Relaxed structures: Ia-3 Ho2O3(100) on P21/m Zn3Mo2O9(001)

1 cell of Ho2O3(100) on 2 of Zn3Mo2O9(001), with [001] along [1-10]; the film is strained by +4.0% and −4.5% in the plane and +0.2% along its normal. The learned potential PET-MAD placed the film on the substrate, for up to three pairs of terminations. DFT then relaxed up to 6 Å on each side of the interface, with the rest of the substrate held and the rest of the film rigid, and the same atoms of each slab alone.

The strained slab of Ia-3 Ho2O3(100) alone (64 Ho and 96 O atoms), relaxed in r2SCAN+rVV10:
160
Lattice="7.0909 7.7214 0 -7.0909 7.7214 0 0 0 38.4" pbc="T T F"
O -3.281 5.725 7.581
Ho -3.095 7.416 8.795
Ho 3.305 7.982 8.806
Ho -3.444 4.212 9.014
Ho -3.46 11.592 9.302
O 3.902 6.154 9.604
O -3.651 9.447 9.591
O 1.651 7.874 9.883
O 3.78 9.637 9.897
O -1.542 4.109 9.96
O -1.401 7.639 9.969
O 1.675 11.601 9.991
O 0.042 1.106 10.23
O -3.617 6.005 10.313
O 2.021 4.046 10.528
O -1.853 11.546 10.567
Ho -1.448 2.251 11.181
Ho -5.325 9.587 11.2
Ho 1.799 9.767 11.219
Ho -1.6 5.816 11.299
Ho 2.006 6.136 11.282
Ho -1.896 9.382 11.284
Ho 5.321 5.889 11.383
Ho 1.751 13.175 11.494
O -5.125 7.567 12.343
O 5.19 7.946 12.323
O 0.285 5.775 12.443
O -0.071 9.785 12.37
O -2.017 4.06 12.701
O 3.668 5.558 12.651
O 2.054 7.974 12.673
O -3.529 9.969 12.663
O 2.157 11.464 12.718
O -0.094 13.325 12.743
O 0.229 2.247 12.832
O -1.878 7.61 12.756
Ho 0.058 0.118 13.519
Ho 0.087 7.774 13.655
Ho -0.143 4.168 13.926
Ho -3.674 8.053 13.935
Ho 3.785 7.532 13.963
Ho 0.252 11.327 13.955
Ho -3.499 11.596 14.208
Ho -3.449 3.914 14.341
O -3.322 6.092 15.014
O 3.442 9.465 15.014
O 1.618 3.745 15.156
O 0.032 6.179 15.213
O 5.689 7.655 15.206
O -5.569 7.901 15.206
O 0.089 9.377 15.213
O -1.495 11.81 15.159
O 3.446 5.917 15.473
O -3.324 9.64 15.474
O -1.598 3.764 15.587
O 1.719 11.793 15.588
Ho -5.063 6.136 16.516
Ho 5.183 9.422 16.516
Ho 1.639 5.561 16.625
Ho -1.712 5.848 16.571
Ho -5.258 9.71 16.572
Ho 1.833 9.71 16.571
Ho -1.518 9.994 16.627
Ho -1.711 13.569 16.571
O 1.947 7.625 17.555
O -1.825 7.932 17.555
O -0.101 2.057 17.669
O 0.222 13.5 17.669
O 2.143 3.796 17.937
O -3.456 5.516 17.929
O 3.576 10.04 17.929
O -2.022 11.762 17.937
O 5.162 7.607 17.986
O -5.04 7.951 17.985
O -0.103 5.604 18.128
O 0.224 9.951 18.128
Ho 0.06 7.777 18.818
Ho -7.029 7.778 18.909
Ho 0.258 3.638 19.199
Ho -3.285 7.5 19.206
Ho 3.407 8.058 19.206
Ho -0.137 11.917 19.198
Ho -3.484 3.918 19.497
Ho -3.485 11.64 19.587
O 3.768 6.092 20.277
O -3.649 9.465 20.277
O -1.495 4.089 20.422
O 1.618 11.467 20.419
O 0.089 1.656 20.476
O -1.401 7.655 20.47
O 1.522 7.901 20.469
O 0.032 13.901 20.476
O -3.645 5.917 20.737
O 3.767 9.639 20.737
O 1.719 4.071 20.851
O -1.598 11.486 20.85
Ho -1.711 5.848 21.834
Ho 2.028 6.136 21.779
Ho -1.907 9.422 21.779
Ho -5.258 9.71 21.834
Ho 1.833 9.71 21.835
Ho -1.712 13.569 21.834
Ho -1.518 2.273 21.89
Ho 1.639 13.283 21.889
O -5.144 7.625 22.819
O 5.266 7.931 22.818
O 0.222 5.779 22.932
O -0.101 9.778 22.932
O -2.022 4.04 23.2
O 3.635 5.516 23.192
O -1.928 7.607 23.25
O 2.051 7.95 23.248
O -3.515 10.04 23.192
O 2.143 11.517 23.2
O 0.224 2.23 23.392
O -0.103 13.325 23.391
Ho -7.03 7.777 24.081
Ho 0.061 7.778 24.172
Ho -0.105 4.153 24.481
Ho 3.812 7.537 24.502
Ho -3.671 8.08 24.487
Ho 0.244 11.353 24.49
Ho 3.578 3.921 24.771
Ho -3.48 3.849 24.901
O 3.431 9.445 25.619
O -3.326 6.091 25.704
O 5.693 7.635 25.739
O -5.571 7.947 25.735
O -1.546 11.811 25.682
O 1.615 3.708 25.804
O 0.001 6.136 25.802
O 0.117 9.426 25.775
O 3.373 5.927 25.994
O -1.521 3.737 26.112
O -3.339 9.621 26.058
O 1.701 11.851 26.092
Ho -5.181 6.215 26.982
Ho -1.67 5.798 27.093
Ho 1.674 5.572 27.201
Ho 5.268 5.873 27.162
Ho -1.52 10.02 27.165
Ho 5.125 9.433 27.271
Ho -5.188 9.645 27.279
Ho 1.911 9.84 27.279
O -1.607 7.873 27.93
O 1.675 7.646 28.009
O 3.646 10.646 28.227
O 0.188 13.38 28.175
O 5.207 7.574 28.512
O -5.085 7.798 28.489
O -2.065 11.754 28.484
O -0.106 2.026 28.595
O 2.01 3.831 28.64
O -0.294 5.553 28.928
O 0.228 9.977 28.912
Ho 0.018 7.819 29.21
Ho 0.029 15.189 29.483
Ho 0.327 3.701 29.692
Ho -0.393 11.98 29.726
O -0.146 13.665 30.926
